Relaxed surfaces of RbTi3Sc2N6 (P-3m1)

Miller indices refer to the conventional cell with roughly a = 3.1 Å, c = 16.5 Å. A slab's termination, or an adsorbate's site, needn't be the most stable one. Unless it was free, the lattice is the bulk crystal's, which may come from another functional.

A (0001) slab (12 N, 2 Rb, 4 Sc and 6 Ti atoms), relaxed in r2SCAN:
24
Lattice="3.0885 0 0 0 5.3495 0 0 0 32.5771" pbc="T T F"
Rb 0 0.023 8.084
N 1.544 4.47 10.242
N 0 1.766 10.266
Ti 1.544 0.903 11.139
Ti 0 3.547 11.084
N 0 0.001 12.496
N 1.544 2.673 12.478
Sc 0 1.783 13.733
Sc 1.544 4.457 13.722
N 1.544 0.892 15.102
N 0 3.566 15.102
Ti 1.544 2.676 16.29
Ti 0 5.349 16.287
N 0 1.783 17.475
N 1.544 4.459 17.475
Sc 1.544 0.891 18.844
Sc 0 3.568 18.855
N 0 0.002 20.099
N 1.544 2.674 20.081
Ti 0 1.772 21.438
Ti 1.544 4.477 21.493
N 1.544 0.908 22.311
N 0 3.555 22.336
Rb 1.544 2.652 24.493

A (0001) slab (6 N, 1 Rb, 2 Sc and 3 Ti atoms), relaxed in r2SCAN with the first 5 atoms held:
12
Lattice="3.0885 0 0 -1.5443 2.6747 0 0 0 30.2942" pbc="T T F"
N 1.544 0.892 12.811
Ti 0 0 14.006
N 0 1.783 15.2
Sc 1.544 0.892 16.539
N 0 0 17.822
N 0 1.783 8.003
Ti 1.544 0.892 8.695
N 0 0 10.223
Sc 0 1.783 11.308
Ti 0 1.783 19.106
N 1.544 0.892 20.099
Rb 0 0 22.135
